Relaxed point defects in Ti2Sc3Ge3 (P63/mcm)

Each is one defect in a periodic cell, named by the atoms that it adds and removes. Nearby atoms may have rearranged, and its site needn't be the most stable one. Unless it was free, the lattice is the bulk crystal's, which may come from another functional.

One Sc vacancy (Ge18Sc17Ti12, net moment 16.4 μB), relaxed in r2SCAN:
47
Lattice="3.914 -6.7793 5.5448 -7.828 0 5.5448 -3.914 -6.7793 -5.5448" pbc="T T T"
Ge -8.635 -6.779 -1.462
Ge -1.533 -10.888 -1.394
Sc -2.915 -8.462 -1.37
Sc -2.915 -5.097 -1.37
Ge -1.533 -2.67 -1.394
Sc -5.886 -6.779 -1.345
Ti -3.907 -11.297 -0.001
Ti -7.851 -8.995 0.002
Ti -7.851 -4.563 0.002
Ti -3.907 -2.261 -0.001
Sc -0.985 -11.847 1.387
Ge -6.288 -10.86 1.381
Ge -2.365 -9.45 1.385
Sc -4.889 -8.441 1.389
Ge -7.04 -6.779 1.394
Sc -1.982 -6.779 1.407
Ge 0.813 -6.779 1.363
Sc -4.889 -5.118 1.389
Ge -2.365 -4.108 1.385
Ge -6.288 -2.698 1.381
Sc -0.985 -1.711 1.387
Ti -3.908 -11.286 2.763
Ti 0.016 -9.064 2.765
Ti -7.848 -8.994 2.774
Ti -7.848 -4.564 2.774
Ti 0.016 -4.495 2.765
Ti -3.908 -2.272 2.763
Sc -6.839 -11.877 4.146
Ge -5.464 -9.463 4.149
Sc 1.941 -6.779 4.121
Ge -5.464 -4.096 4.149
Sc -6.839 -1.681 4.146
Ge -1.541 -10.888 4.172
Sc -2.949 -8.456 4.154
Ge -8.607 -6.779 4.245
Sc -5.829 -6.779 4.155
Ge -0.825 -6.779 4.153
Sc -2.949 -5.102 4.154
Ge -1.541 -2.671 4.172
Ti -7.808 -9.08 5.563
Ti -7.808 -4.479 5.563
Ge -6.264 -10.969 6.94
Sc -4.892 -8.476 6.928
Sc -1.989 -6.779 6.908
Ge 0.832 -6.779 6.943
Sc -4.892 -5.082 6.928
Ge -6.264 -2.59 6.94

One Ti vacancy (Ge18Sc18Ti11, net moment 13.6 μB), relaxed in r2SCAN:
47
Lattice="3.914 -6.7793 5.5448 -7.828 0 5.5448 -3.914 -6.7793 -5.5448" pbc="T T T"
Ge -1.6 -10.887 -1.416
Sc -2.914 -8.46 -1.38
Ge -8.649 -6.781 -1.375
Sc -5.848 -6.774 -1.386
Sc -2.948 -5.118 -1.382
Ge -1.552 -2.687 -1.403
Ti -3.906 -11.294 0
Ti -7.828 -9.039 0.035
Ti 0 -4.529 0
Sc -0.955 -11.852 1.38
Ge -6.277 -10.871 1.403
Ge -2.4 -9.501 1.416
Sc -4.87 -8.446 1.382
Sc -9.82 -6.774 1.382
Ge -7.017 -6.779 1.403
Sc -1.959 -6.805 1.38
Ge 0.8 -6.73 1.416
Sc -4.885 -5.107 1.386
Ge -2.369 -4.1 1.375
Ge -6.28 -2.678 1.375
Sc -0.963 -1.677 1.386
Ti 0 -9.039 2.66
Ti -3.914 -11.315 2.772
Ti -7.814 -4.512 2.772
Ti -0.014 -4.512 2.772
Ti -3.914 -2.26 2.772
Ti -7.828 -9.039 2.885
Ge -1.551 -10.871 4.142
Ge -5.428 -9.501 4.129
Ge -0.811 -6.779 4.142
Ge -8.628 -6.73 4.129
Sc -6.873 -11.852 4.165
Sc -2.958 -8.446 4.163
Sc -5.869 -6.805 4.165
Sc 1.992 -6.774 4.163
Sc -2.943 -5.107 4.159
Ge -5.459 -4.1 4.169
Ge -1.548 -2.678 4.169
Sc -6.865 -1.677 4.159
Ti -3.922 -11.294 5.545
Ti 0 -9.039 5.51
Sc -4.914 -8.46 6.924
Sc -1.98 -6.774 6.931
Ge 0.821 -6.781 6.92
Sc -4.88 -5.118 6.926
Ge -6.276 -2.687 6.948
Ge -6.228 -10.887 6.961

One Ge vacancy (Ge17Sc18Ti12, net moment 17.7 μB), relaxed in r2SCAN:
47
Lattice="3.914 -6.7793 5.5448 -7.828 0 5.5448 -3.914 -6.7793 -5.5448" pbc="T T T"
Ge -1.555 -10.881 -1.382
Sc -2.952 -8.447 -1.393
Sc -5.859 -6.779 -1.445
Sc -2.952 -5.112 -1.393
Ge -1.555 -2.678 -1.382
Ge -8.618 -6.779 -1.338
Ti -0.009 -9.048 0.011
Ti -0.009 -4.511 0.011
Sc -0.952 -11.893 1.381
Ge -6.273 -10.888 1.385
Ge -2.394 -9.458 1.382
Sc -4.934 -8.446 1.382
Sc -9.634 -6.779 1.391
Sc -1.988 -6.779 1.364
Ge 0.809 -6.779 1.393
Sc -4.934 -5.112 1.382
Ge -2.394 -4.1 1.382
Ge -6.273 -2.671 1.385
Sc -0.952 -1.665 1.381
Ti -3.922 -11.29 2.765
Ti -7.821 -9.078 2.791
Ti -0.007 -9.039 2.769
Ti -7.821 -4.481 2.791
Ti -0.007 -4.52 2.769
Ti -3.922 -2.268 2.765
Ge -1.548 -10.878 4.141
Sc -2.959 -8.451 4.149
Ge -8.623 -6.779 4.113
Sc -2.959 -5.108 4.149
Ge -1.548 -2.68 4.141
Sc -6.862 -11.891 4.171
Ge -5.467 -9.459 4.17
Sc -5.862 -6.779 4.219
Ge -0.825 -6.779 4.153
Sc 1.972 -6.779 4.155
Ge -5.467 -4.099 4.17
Sc -6.862 -1.667 4.171
Ti -3.898 -11.269 5.533
Ti -0.012 -9.043 5.537
Ti -0.012 -4.515 5.537
Ti -3.898 -2.289 5.533
Ge -6.275 -10.88 6.933
Sc -4.88 -8.449 6.939
Sc -1.969 -6.779 6.947
Ge 0.822 -6.779 6.917
Sc -4.88 -5.109 6.939
Ge -6.275 -2.678 6.933
